Relaxed structures from a DFT study of AlMe2(OiPr) adsorbed on α-cristobalite SiO2(101) with 2.4 OSiMe3 and 2.4 OH per nm²

They can include metastable forms and reference structures, such as a clean host or a free molecule. Learned potentials proposed many of the starting structures, and made any amorphous part.

A slab (AlC17H61O65Si36), relaxed in r2SCAN+rVV10 with the first 40 atoms held:
180
Lattice="12.8567 0 0 -2.0524 12.6918 0 0 0 36" pbc="T T F"
H 7.08 2.814 5
H 3.353 5.987 5
H -0.375 9.16 5
H 8.755 12.333 5
H 1.73 0.184 5.474
H 10.859 3.357 5.474
H 7.132 6.53 5.474
H 3.405 9.703 5.474
O 5.86 1.102 6.332
O 2.133 4.275 6.332
O 11.262 7.448 6.332
O 7.535 10.621 6.332
Si 6.589 2.542 6.355
Si 2.862 5.715 6.355
Si -0.866 8.888 6.355
Si 8.264 12.061 6.355
Si 2.254 0.294 6.843
O 9.267 0.518 6.773
Si 11.383 3.467 6.843
O 5.539 3.691 6.773
Si 7.656 6.64 6.843
O 1.812 6.864 6.773
Si 3.929 9.813 6.843
O 10.941 10.037 6.773
O 0 2.816 6.898
O 9.129 5.989 6.898
O 5.402 9.162 6.898
O 1.675 12.335 6.898
Si 5.232 0.017 7.345
O 2.383 1.84 7.29
Si 1.505 3.19 7.345
O 11.512 5.013 7.29
Si 10.634 6.363 7.345
O 7.785 8.186 7.29
Si 6.907 9.536 7.345
O 4.058 11.358 7.29
O 7.806 2.577 7.414
O 4.078 5.75 7.414
O 0.351 8.923 7.414
O 9.48 12.096 7.414
Si 9.104 1.722 7.839
Si 5.376 4.893 7.841
Si 1.647 8.067 7.83
Si 10.779 11.234 7.849
O 10.413 2.669 7.865
O 6.683 5.843 7.864
O 2.956 9.014 7.864
O -0.778 12.196 7.868
O 5.275 0.634 8.843
O 10.69 6.994 8.83
O 6.96 10.155 8.843
O 1.496 3.78 8.87
O 8.901 1.126 9.32
O 5.167 4.292 9.319
O 1.415 7.439 9.29
O 10.599 10.622 9.334
O 9.756 4.991 10.231
O 5.953 8.161 10.191
O 2.133 11.369 10.165
Si 4.852 0.141 10.328
Si 10.331 6.501 10.322
Si 6.562 9.651 10.327
O 0.529 1.881 10.386
Si 1.186 3.366 10.405
O 3.69 6.891 10.525
O 7.432 3.809 10.592
O 11.092 0.607 10.713
Si 2.203 7.484 10.693
Si 9.565 1.142 10.787
Si 5.909 4.307 10.753
O -0.08 10.067 10.783
Si -1.596 10.61 10.81
O 9.189 7.457 10.942
O 3.764 1.154 10.959
O 5.441 10.622 10.966
O 0.104 4.33 11.137
Si 8.89 4.063 11.241
Si 5.13 7.194 11.197
O 2.29 8.995 11.249
Si 1.443 10.375 11.244
O 6.129 0.128 11.311
Si 12.572 0.835 11.286
O 2.521 3.405 11.305
O 11.641 6.587 11.254
O 7.836 9.665 11.31
O 9.628 2.634 11.41
O 5.922 5.8 11.384
O -1.571 12.126 11.401
O 8.707 0.173 11.727
O 5.123 3.301 11.728
O 1.394 6.559 11.722
O 10.398 9.662 11.78
Si 3.734 2.486 11.874
Si 0.006 5.759 11.909
Si 9.051 8.771 11.886
Si 5.323 11.96 11.875
O 8.821 4.72 12.718
O 4.991 7.847 12.672
O 1.577 11.011 12.713
H 8.49 5.619 12.805
H 4.691 8.758 12.755
O 12.523 1.392 12.864
H 8.775 11.466 12.921
H 12.277 2.312 13.034
H -0.003 8.682 13.216
H 0.832 11.344 13.231
O 3.529 2.119 13.424
O 8.8 8.27 13.379
O 5.126 11.529 13.408
O -0.207 5.602 13.495
H 6.284 1.807 13.709
H 4.3 5.158 13.882
H 11.276 8.354 13.924
C 8.699 11.882 13.928
H 7.813 12.521 13.92
H 8.011 1.636 14.029
H 10.239 2.573 14.049
H 2.493 7.249 14.028
H -0.832 11.165 13.971
H 1.984 0.091 14.116
C -0.512 8.367 14.13
H 1.272 4.023 14.272
C 7.014 1.458 14.443
H 5.624 4.125 14.421
Al 12.323 0.211 14.483
H 8.471 11.047 14.592
C -0.8 12.093 14.554
C 4.614 4.464 14.665
Si 0.153 6.729 14.692
H 6.456 9.674 14.733
Si 3.464 3.004 14.844
H 5.929 7.991 14.816
H 2.27 12.296 14.776
Si 4.759 12.335 14.83
H 11.188 3.786 14.935
C 1.984 6.955 14.947
H -0.32 9.129 14.888
C 10.402 3.03 15.03
H 7.576 5.753 14.952
Si 8.371 8.109 14.977
C 1.698 3.475 15.112
H 9.336 5.812 15.052
H 2.965 10.713 15.108
C 6.637 8.715 15.22
H 6.925 2.084 15.334
H 1.078 2.595 15.301
H 9.471 3.532 15.297
H 2.486 6.075 15.343
C 3.057 11.781 15.324
C 8.419 6.295 15.39
H 4.668 5.029 15.6
H 10.03 9.89 15.558
H -0.455 11.835 15.558
O 12.031 1.39 15.702
H 2.121 7.766 15.669
H 1.61 4.106 15.999
H 6.949 11.85 15.986
H 10.01 1.212 16.077
C 10.798 1.981 16.057
C 9.597 9.022 16.054
H 11.144 6.037 16.199
C 5.891 11.882 16.24
H 4.988 1.659 16.33
C 3.951 1.989 16.322
C -0.632 6.153 16.275
H 6.437 8.83 16.288
H 3.307 1.115 16.431
H 10.419 8.371 16.355
H 2.889 11.928 16.392
H 8.356 6.167 16.475
H -0.219 5.194 16.591
H 5.612 10.924 16.678
H 9.101 9.371 16.964
H 5.757 12.644 17.015
H -0.426 6.879 17.067
H 3.795 2.62 17.202
C 10.917 2.566 17.454
H 11.703 3.325 17.475
H 9.979 3.029 17.77
H 11.181 1.785 18.168

A slab (AlC17H61O65Si36), relaxed in r2SCAN+rVV10 with the first 40 atoms held:
180
Lattice="12.8567 0 0 -2.0524 12.6918 0 0 0 36" pbc="T T F"
H 7.08 2.814 5
H 3.353 5.987 5
H -0.375 9.16 5
H 8.755 12.333 5
H 1.73 0.184 5.474
H 10.859 3.357 5.474
H 7.132 6.53 5.474
H 3.405 9.703 5.474
O 5.86 1.102 6.332
O 2.133 4.275 6.332
O 11.262 7.448 6.332
O 7.535 10.621 6.332
Si 6.589 2.542 6.355
Si 2.862 5.715 6.355
Si -0.866 8.888 6.355
Si 8.264 12.061 6.355
Si 2.254 0.294 6.843
O 9.267 0.518 6.773
Si 11.383 3.467 6.843
O 5.539 3.691 6.773
Si 7.656 6.64 6.843
O 1.812 6.864 6.773
Si 3.929 9.813 6.843
O 10.941 10.037 6.773
O 0 2.816 6.898
O 9.129 5.989 6.898
O 5.402 9.162 6.898
O 1.675 12.335 6.898
Si 5.232 0.017 7.345
O 2.383 1.84 7.29
Si 1.505 3.19 7.345
O 11.512 5.013 7.29
Si 10.634 6.363 7.345
O 7.785 8.186 7.29
Si 6.907 9.536 7.345
O 4.058 11.358 7.29
O 7.806 2.577 7.414
O 4.078 5.75 7.414
O 0.351 8.923 7.414
O 9.48 12.096 7.414
Si 9.104 1.722 7.839
Si 5.377 4.893 7.84
Si 1.647 8.067 7.83
Si 10.779 11.234 7.849
O 10.413 2.669 7.865
O 6.683 5.844 7.864
O 2.955 9.014 7.865
O -0.778 12.196 7.868
O 5.27 0.635 8.843
O 10.689 6.999 8.828
O 6.956 10.157 8.842
O 1.495 3.781 8.869
O 8.902 1.126 9.32
O 5.17 4.292 9.318
O 1.415 7.437 9.289
O 10.601 10.623 9.335
O 9.736 5.006 10.225
O 5.925 8.179 10.191
O 2.113 11.384 10.172
Si 4.838 0.154 10.329
Si 10.316 6.513 10.319
Si 6.546 9.665 10.327
O 0.51 1.894 10.39
Si 1.173 3.376 10.405
O 3.68 6.88 10.542
O 7.427 3.8 10.607
O 11.085 0.598 10.721
Si 2.196 7.488 10.696
Si 9.563 1.149 10.787
Si 5.907 4.313 10.754
O -0.088 10.064 10.797
Si -1.601 10.615 10.813
O 9.175 7.475 10.929
O 3.753 1.173 10.955
O 5.432 10.646 10.961
O 0.092 4.349 11.124
Si 8.889 4.068 11.242
Si 5.123 7.198 11.199
O 2.294 9.004 11.237
Si 1.438 10.377 11.249
O 6.112 0.144 11.315
Si 12.565 0.839 11.289
O 2.503 3.416 11.313
O 11.62 6.598 11.26
O 7.815 9.674 11.317
O 9.642 2.645 11.399
O 5.932 5.812 11.372
O -1.569 12.133 11.399
O 8.692 0.198 11.733
O 5.107 3.322 11.731
O 1.373 6.581 11.73
O 10.38 9.677 11.782
Si 3.721 2.501 11.876
Si -0.011 5.772 11.908
Si 9.035 8.781 11.884
Si 5.311 11.98 11.876
O 8.831 4.722 12.721
O 4.989 7.845 12.678
O 1.579 10.996 12.725
H 8.489 5.617 12.814
H 4.68 8.753 12.764
O 12.516 1.394 12.868
H 8.762 11.464 12.933
H 12.264 2.313 13.038
H -0.027 8.687 13.222
H 0.839 11.347 13.239
O 3.521 2.136 13.428
O 8.786 8.271 13.374
O 5.112 11.555 13.41
O -0.225 5.603 13.493
H 6.312 1.857 13.673
H 4.219 5.203 13.819
H 11.243 8.354 13.911
C 8.692 11.886 13.937
H 7.808 12.53 13.929
H 8.033 1.663 14.007
H -0.832 11.168 13.973
H 1.976 0.098 14.103
H 10.244 2.58 14.058
H 2.463 7.238 14.062
C -0.548 8.367 14.129
H 1.229 4.012 14.271
C 7.031 1.503 14.416
H 5.574 4.208 14.354
Al 12.32 0.212 14.486
C -0.801 12.099 14.55
C 4.562 4.53 14.609
H 8.462 11.058 14.61
Si 0.112 6.73 14.696
H 6.453 9.73 14.693
H 2.258 12.404 14.749
Si 3.449 3.047 14.832
H 5.885 8.064 14.827
Si 4.745 12.386 14.818
H 11.204 3.784 14.944
H 7.477 5.79 14.906
H -0.366 9.127 14.893
C 10.413 3.035 15.04
C 1.938 6.962 14.978
Si 8.331 8.121 14.967
C 1.674 3.476 15.11
H 9.234 5.799 15.074
H 2.912 10.805 15.093
C 6.615 8.78 15.203
H 6.946 2.138 15.3
H 1.077 2.582 15.305
H 9.485 3.545 15.308
C 3.028 11.872 15.303
H 2.433 6.091 15.402
C 8.317 6.306 15.377
H 4.618 5.114 15.532
H 9.992 9.885 15.594
H -0.448 11.85 15.553
O 12.03 1.385 15.711
H 2.061 7.789 15.686
H 1.575 4.107 15.996
H 6.916 11.87 15.998
H 10.008 1.217 16.082
C 10.801 1.982 16.066
C 9.569 8.994 16.06
H 11.085 6.02 16.171
C 5.857 11.926 16.243
H 5.022 1.765 16.32
C 3.983 2.084 16.328
C -0.693 6.145 16.265
H 10.398 8.336 16.324
H 6.429 8.931 16.269
H 2.858 12.029 16.37
H 3.35 1.209 16.485
H 8.209 6.178 16.458
H -0.278 5.189 16.586
H 5.554 10.978 16.687
H 7.784 0.007 17.009
H 9.084 9.303 16.99
H -0.507 6.871 17.062
H 3.844 2.745 17.19
C 10.92 2.561 17.465
H 11.713 3.311 17.491
H 9.985 3.032 17.779
H 11.173 1.775 18.177

A slab (AlC17H61O65Si36), relaxed in r2SCAN+rVV10 with the first 40 atoms held:
180
Lattice="12.8567 0 0 -2.0524 12.6918 0 0 0 36" pbc="T T F"
H 7.08 2.814 5
H 3.353 5.987 5
H -0.375 9.16 5
H 8.755 12.333 5
H 1.73 0.184 5.474
H 10.859 3.357 5.474
H 7.132 6.53 5.474
H 3.405 9.703 5.474
O 5.86 1.102 6.332
O 2.133 4.275 6.332
O 11.262 7.448 6.332
O 7.535 10.621 6.332
Si 6.589 2.542 6.355
Si 2.862 5.715 6.355
Si -0.866 8.888 6.355
Si 8.264 12.061 6.355
Si 2.254 0.294 6.843
O 9.267 0.518 6.773
Si 11.383 3.467 6.843
O 5.539 3.691 6.773
Si 7.656 6.64 6.843
O 1.812 6.864 6.773
Si 3.929 9.813 6.843
O 10.941 10.037 6.773
O 0 2.816 6.898
O 9.129 5.989 6.898
O 5.402 9.162 6.898
O 1.675 12.335 6.898
Si 5.232 0.017 7.345
O 2.383 1.84 7.29
Si 1.505 3.19 7.345
O 11.512 5.013 7.29
Si 10.634 6.363 7.345
O 7.785 8.186 7.29
Si 6.907 9.536 7.345
O 4.058 11.358 7.29
O 7.806 2.577 7.414
O 4.078 5.75 7.414
O 0.351 8.923 7.414
O 9.48 12.096 7.414
Si 9.104 1.722 7.837
Si 5.378 4.894 7.84
Si 1.648 8.067 7.832
Si 10.778 11.234 7.849
O 10.413 2.668 7.866
O 6.683 5.845 7.863
O 2.955 9.015 7.864
O -0.778 12.195 7.868
O 5.256 0.633 8.845
O 10.683 6.993 8.83
O 6.952 10.159 8.843
O 1.509 3.786 8.866
O 8.892 1.123 9.314
O 5.187 4.29 9.319
O 1.424 7.443 9.296
O 10.595 10.626 9.335
O 9.762 4.991 10.243
O 5.952 8.165 10.188
O 2.138 11.372 10.202
Si 4.856 0.147 10.338
Si 10.334 6.501 10.326
Si 6.561 9.654 10.329
O 0.542 1.875 10.358
Si 1.193 3.362 10.397
O 3.694 6.893 10.541
O 7.45 3.8 10.619
O 11.107 0.584 10.656
Si 2.205 7.484 10.705
Si 9.585 1.129 10.767
Si 5.927 4.308 10.753
O -0.082 10.064 10.768
Si -1.596 10.611 10.809
O 3.774 1.15 10.996
O 9.195 7.455 10.953
O 5.442 10.617 10.986
O 0.105 4.326 11.115
O 11.653 6.591 11.245
Si 5.14 7.195 11.2
O 6.157 0.147 11.288
Si 12.574 0.831 11.251
O 2.522 3.4 11.306
Si 8.917 4.045 11.255
O 2.283 8.993 11.27
O 7.84 9.668 11.304
Si 1.431 10.369 11.262
O 9.666 2.618 11.392
O 5.94 5.804 11.377
O -1.561 12.127 11.404
O 8.741 0.156 11.715
O 5.129 3.309 11.722
O 1.398 6.551 11.73
O 10.398 9.666 11.782
Si 3.741 2.499 11.887
Si 0.008 5.749 11.9
Si 9.05 8.774 11.889
Si 5.339 11.973 11.87
O 8.874 4.672 12.746
O 5.013 7.847 12.678
O 12.482 1.415 12.812
H 4.702 8.755 12.755
O 1.524 10.973 12.75
H 8.519 5.558 12.866
H 12.157 2.311 12.99
H 8.858 11.324 13.105
H 0.792 11.401 13.212
H -0.031 8.653 13.252
O 3.548 2.172 13.449
O 8.79 8.288 13.385
O 5.124 11.594 13.414
H 6.401 1.919 13.509
O -0.22 5.569 13.48
H 4.166 5.259 13.73
H 8.101 1.716 13.942
H 11.219 8.322 13.896
H 7.79 12.456 13.9
C 8.71 11.884 14.031
H 2.426 7.196 14.133
C -0.577 8.329 14.141
H 1.945 0.2 14.203
H 5.571 4.326 14.249
H -0.878 11.276 14.161
C 7.075 1.588 14.302
H 1.226 4.014 14.376
Al 12.26 0.369 14.463
C 4.558 4.624 14.529
Si 0.066 6.681 14.706
H 6.519 9.847 14.689
C -0.865 12.249 14.667
H 2.256 12.535 14.694
Si 3.506 3.115 14.833
H 7.328 5.861 14.815
H 5.853 8.216 14.832
H 8.515 11.148 14.813
Si 4.747 12.493 14.777
H -0.412 9.083 14.914
C 1.882 6.931 15.042
Si 8.301 8.135 14.966
H 6.958 2.268 15.149
H 9.069 5.751 15.099
H 2.899 10.936 15.051
C 1.729 3.476 15.179
C 6.625 8.891 15.202
O 11.855 1.815 15.311
H 1.182 2.543 15.334
C 8.169 6.317 15.344
C 3.021 12.002 15.256
H 4.626 5.241 15.429
H 2.374 6.074 15.493
H 1.979 7.774 15.734
H 9.983 9.842 15.681
H -0.539 12.062 15.695
H 10.036 3.582 15.815
H 6.905 12.125 16.007
H 1.625 4.061 16.095
H 10.98 5.972 16.082
C 9.567 8.921 16.093
C -0.796 6.03 16.217
C 5.84 12.088 16.23
H 5.164 1.903 16.302
H 9.336 2.021 16.255
C 4.125 2.219 16.341
H 10.397 8.246 16.297
H 6.452 9.056 16.268
H 2.847 12.166 16.32
H 7.98 6.183 16.414
H -0.442 5.025 16.451
H 3.505 1.351 16.567
C 11.454 2.167 16.607
C 10.063 2.78 16.554
H 5.605 11.111 16.651
H 7.687 0.144 17.004
H 12.156 2.929 16.985
H 9.096 9.166 17.049
H -0.598 6.668 17.082
H 10.827 0.191 17.213
H 4.022 2.92 17.176
H 9.768 3.185 17.525
H 12.524 0.561 17.587
C 11.512 0.974 17.552
H 11.225 1.255 18.568

A slab (AlC17H61O65Si36), relaxed in r2SCAN+rVV10 with the first 40 atoms held:
180
Lattice="12.8567 0 0 -2.0524 12.6918 0 0 0 36" pbc="T T F"
H 7.08 2.814 5
H 3.353 5.987 5
H -0.375 9.16 5
H 8.755 12.333 5
H 1.73 0.184 5.474
H 10.859 3.357 5.474
H 7.132 6.53 5.474
H 3.405 9.703 5.474
O 5.86 1.102 6.332
O 2.133 4.275 6.332
O 11.262 7.448 6.332
O 7.535 10.621 6.332
Si 6.589 2.542 6.355
Si 2.862 5.715 6.355
Si -0.866 8.888 6.355
Si 8.264 12.061 6.355
Si 2.254 0.294 6.843
O 9.267 0.518 6.773
Si 11.383 3.467 6.843
O 5.539 3.691 6.773
Si 7.656 6.64 6.843
O 1.812 6.864 6.773
Si 3.929 9.813 6.843
O 10.941 10.037 6.773
O 0 2.816 6.898
O 9.129 5.989 6.898
O 5.402 9.162 6.898
O 1.675 12.335 6.898
Si 5.232 0.017 7.345
O 2.383 1.84 7.29
Si 1.505 3.19 7.345
O 11.512 5.013 7.29
Si 10.634 6.363 7.345
O 7.785 8.186 7.29
Si 6.907 9.536 7.345
O 4.058 11.358 7.29
O 7.806 2.577 7.414
O 4.078 5.75 7.414
O 0.351 8.923 7.414
O 9.48 12.096 7.414
Si 9.104 1.722 7.837
Si 5.378 4.894 7.84
Si 1.648 8.067 7.833
Si 10.778 11.234 7.849
O 10.413 2.669 7.865
O 6.683 5.845 7.863
O 2.955 9.015 7.864
O -0.778 12.195 7.868
O 5.257 0.631 8.845
O 10.682 6.993 8.831
O 6.952 10.16 8.842
O 1.51 3.786 8.866
O 8.893 1.123 9.314
O 5.187 4.289 9.318
O 1.425 7.443 9.297
O 10.596 10.626 9.336
O 9.775 4.984 10.247
O 5.965 8.159 10.189
O 2.15 11.367 10.208
Si 4.866 0.143 10.34
Si 10.343 6.496 10.328
Si 6.569 9.65 10.329
O 0.558 1.868 10.36
Si 1.203 3.358 10.397
O 3.702 6.896 10.531
O 11.115 0.592 10.647
O 7.457 3.804 10.607
Si 5.933 4.306 10.75
Si 2.21 7.479 10.703
Si 9.589 1.127 10.765
O -0.076 10.068 10.761
Si -1.592 10.609 10.808
O 3.784 1.142 11.005
O 9.205 7.445 10.964
O 5.449 10.607 10.992
O 0.113 4.316 11.121
O 11.669 6.587 11.237
Si 5.146 7.192 11.197
O 6.171 0.145 11.284
Si 12.58 0.83 11.251
O 2.536 3.398 11.299
Si 8.92 4.042 11.254
O 2.285 8.987 11.273
O 7.854 9.666 11.297
Si 1.436 10.365 11.263
O 9.663 2.613 11.397
O 5.942 5.8 11.377
O -1.562 12.124 11.408
O 8.755 0.144 11.711
O 5.141 3.303 11.72
O 1.412 6.537 11.727
O 10.409 9.659 11.781
Si 3.752 2.496 11.888
Si 0.019 5.742 11.899
Si 9.059 8.771 11.89
Si 5.349 11.968 11.87
O 8.868 4.671 12.744
O 5.015 7.843 12.675
O 12.482 1.414 12.812
H 4.7 8.75 12.752
O 1.524 10.955 12.757
H 8.511 5.557 12.859
H 12.16 2.311 12.99
H 8.859 11.327 13.097
H -0.039 8.646 13.25
H 0.802 11.414 13.203
O 3.555 2.176 13.45
O 8.792 8.295 13.388
O 5.133 11.594 13.415
H 6.431 1.927 13.512
O -0.215 5.565 13.477
H 4.157 5.266 13.719
H 8.129 1.709 13.944
H 11.215 8.313 13.902
H 7.792 12.452 13.905
C 8.714 11.881 14.028
H 2.426 7.198 14.138
C -0.58 8.321 14.142
H -0.871 11.277 14.145
H 1.951 0.202 14.204
H 5.569 4.343 14.236
C 7.103 1.589 14.305
H 1.227 4.008 14.379
Al 12.265 0.365 14.462
C 4.555 4.637 14.518
Si 0.067 6.675 14.706
H 6.516 9.835 14.7
C -0.86 12.245 14.661
H 2.27 12.558 14.683
Si 3.512 3.123 14.831
H 7.345 5.857 14.827
H 5.861 8.198 14.83
H 8.524 11.139 14.806
Si 4.76 12.496 14.777
H -0.412 9.078 14.913
C 1.881 6.928 15.045
Si 8.309 8.135 14.97
H 2.898 10.953 15.043
H 9.09 5.753 15.083
H 6.991 2.269 15.152
C 1.734 3.472 15.181
C 6.627 8.876 15.207
C 3.028 12.019 15.248
O 11.859 1.806 15.32
H 1.192 2.537 15.338
C 8.192 6.314 15.345
H 4.622 5.257 15.415
H 2.375 6.069 15.493
H 1.975 7.767 15.742
H 9.996 9.842 15.67
H -0.534 12.049 15.687
H 10.037 3.558 15.895
H 6.911 12.111 16.014
H 1.629 4.058 16.097
H 10.979 5.978 16.087
C 9.57 8.932 16.095
C -0.796 6.019 16.214
C 5.845 12.079 16.232
H 5.186 1.927 16.293
H 9.357 1.983 16.319
C 4.145 2.236 16.339
H 10.395 8.255 16.319
H 6.449 9.033 16.274
H 2.851 12.184 16.312
H -0.455 5.006 16.434
H 8.02 6.176 16.417
H 3.532 1.364 16.572
C 11.482 2.138 16.629
C 10.085 2.741 16.617
H 5.604 11.1 16.646
H 7.692 0.13 17.01
H 12.185 2.901 17.002
H 9.094 9.197 17.043
H -0.582 6.644 17.085
H 10.884 0.148 17.22
H 4.044 2.939 17.172
H 12.585 0.528 17.566
C 11.57 0.932 17.557
H 9.809 3.126 17.602
H 11.3 1.196 18.582

A slab (AlC17H61O65Si36), relaxed in r2SCAN+rVV10 with the first 40 atoms held:
180
Lattice="12.8567 0 0 -2.0524 12.6918 0 0 0 36" pbc="T T F"
H 7.08 2.814 5
H 3.353 5.987 5
H -0.375 9.16 5
H 8.755 12.333 5
H 1.73 0.184 5.474
H 10.859 3.357 5.474
H 7.132 6.53 5.474
H 3.405 9.703 5.474
O 5.86 1.102 6.332
O 2.133 4.275 6.332
O 11.262 7.448 6.332
O 7.535 10.621 6.332
Si 6.589 2.542 6.355
Si 2.862 5.715 6.355
Si -0.866 8.888 6.355
Si 8.264 12.061 6.355
Si 2.254 0.294 6.843
O 9.267 0.518 6.773
Si 11.383 3.467 6.843
O 5.539 3.691 6.773
Si 7.656 6.64 6.843
O 1.812 6.864 6.773
Si 3.929 9.813 6.843
O 10.941 10.037 6.773
O 0 2.816 6.898
O 9.129 5.989 6.898
O 5.402 9.162 6.898
O 1.675 12.335 6.898
Si 5.232 0.017 7.345
O 2.383 1.84 7.29
Si 1.505 3.19 7.345
O 11.512 5.013 7.29
Si 10.634 6.363 7.345
O 7.785 8.186 7.29
Si 6.907 9.536 7.345
O 4.058 11.358 7.29
O 7.806 2.577 7.414
O 4.078 5.75 7.414
O 0.351 8.923 7.414
O 9.48 12.096 7.414
Si 9.106 1.719 7.848
Si 5.374 4.893 7.843
Si 1.646 8.069 7.828
O 10.409 2.673 7.865
O 6.682 5.843 7.866
O 2.957 9.014 7.866
Si 10.777 11.235 7.851
O -0.774 12.188 7.866
O 5.277 0.631 8.843
O 10.708 6.989 8.831
O 6.968 10.171 8.83
O 1.502 3.788 8.861
O 8.919 1.13 9.339
O 5.149 4.314 9.33
O 1.39 7.468 9.295
O 10.579 10.623 9.335
O 5.85 8.246 10.186
O 2.028 11.451 10.206
Si 4.789 0.207 10.325
O 9.612 5.087 10.251
Si 10.256 6.568 10.318
Si 6.486 9.727 10.301
O 0.424 1.935 10.351
Si 1.091 3.405 10.386
O 3.613 6.917 10.585
O 7.345 3.82 10.693
Si 2.134 7.543 10.717
O 11.049 0.603 10.848
Si 9.549 1.188 10.827
Si 5.837 4.369 10.789
O 9.131 7.614 10.823
O -0.148 10.068 10.832
Si -1.644 10.683 10.821
O 5.369 10.757 10.839
O 3.715 1.273 10.879
O 0.029 4.463 11.001
Si 5.064 7.261 11.205
Si 8.82 4.117 11.282
O 11.499 6.64 11.342
O 2.259 9.066 11.252
O 7.718 9.766 11.341
Si 1.371 10.42 11.269
O 6.034 0.203 11.355
Si 12.549 0.92 11.38
O 9.582 2.702 11.4
O 2.389 3.458 11.352
O 5.887 5.883 11.374
O -1.557 12.199 11.364
O 8.634 0.263 11.783
O 4.987 3.433 11.782
O 1.268 6.683 11.753
Si 8.969 8.869 11.827
O 10.292 9.799 11.821
Si 5.259 12.029 11.834
Si 3.63 2.554 11.858
Si -0.082 5.806 11.893
O 4.94 7.932 12.676
H 4.561 8.816 12.74
O -0.248 1.612 12.826
O 8.773 4.786 12.763
H 8.481 5.702 12.82
O 1.475 11.011 12.772
H 0.752 11.542 13.127
O 8.684 8.269 13.29
O 5.081 11.474 13.336
O 3.447 2.074 13.385
H -0.086 8.715 13.374
O -0.235 5.57 13.484
H 12.162 1.292 13.638
H 6.009 1.642 13.899
H 10.075 2.507 13.861
H -1.255 11.279 13.935
H 7.77 1.661 14.002
H 2.468 7.274 14.024
H 11.202 8.23 14.001
H 4.256 5.035 14.087
H 1.612 0.131 14.217
C -0.594 8.294 14.245
H 1.165 3.926 14.278
C 6.858 1.35 14.521
H 11.372 3.478 14.55
H 5.527 3.96 14.657
Si 0.146 6.651 14.703
H 6.037 9.267 14.696
C -0.837 11.929 14.71
C 10.452 2.94 14.787
H 6.025 7.517 14.847
Si 4.862 12.202 14.817
Si 3.333 2.847 14.853
C 4.507 4.298 14.853
C 1.977 6.9 14.923
Si 8.335 8.342 14.901
H 8.969 10.705 14.914
H 2.446 11.697 14.975
H 0.94 2.426 15.141
C 1.56 3.324 15.096
H 9.709 3.658 15.139
H -0.463 9.005 15.065
H 2.486 5.99 15.238
H 9.949 6.496 15.237
C 6.51 8.427 15.203
H -0.018 11.391 15.194
O 11.602 0.895 15.287
H 8.288 5.944 15.408
H 7.256 12.063 15.446
H 6.812 1.916 15.454
H 3.444 10.345 15.498
C 3.336 11.433 15.545
C 8.974 6.763 15.642
H 10.284 9.703 15.59
C 9.205 9.865 15.578
H 2.121 7.645 15.714
C 10.69 1.867 15.826
H 4.5 4.809 15.82
C 6.307 11.842 15.938
H 9.742 1.358 16.023
H 1.426 3.874 16.03
Al 10.635 12.444 15.977
H 3.151 0.77 16.197
C 3.756 1.679 16.241
H 11.538 5.247 16.166
H 4.802 1.383 16.265
C -0.548 6.002 16.316
H 6.321 8.515 16.277
H 6.326 10.809 16.278
H 8.858 10.1 16.586
H 3.186 11.713 16.59
H 9.06 6.821 16.729
H 6.236 12.48 16.824
H 0.24 5.555 16.925
H -0.988 6.816 16.897
H 12.183 2.91 16.982
C 11.209 2.44 17.134
H 3.529 2.181 17.186
H 10.522 3.202 17.509
H 11.305 1.669 17.9
C 10.671 12.036 17.881
H -1.685 11.082 18.066
H 9.676 11.981 18.328
H 0.422 0.108 18.434
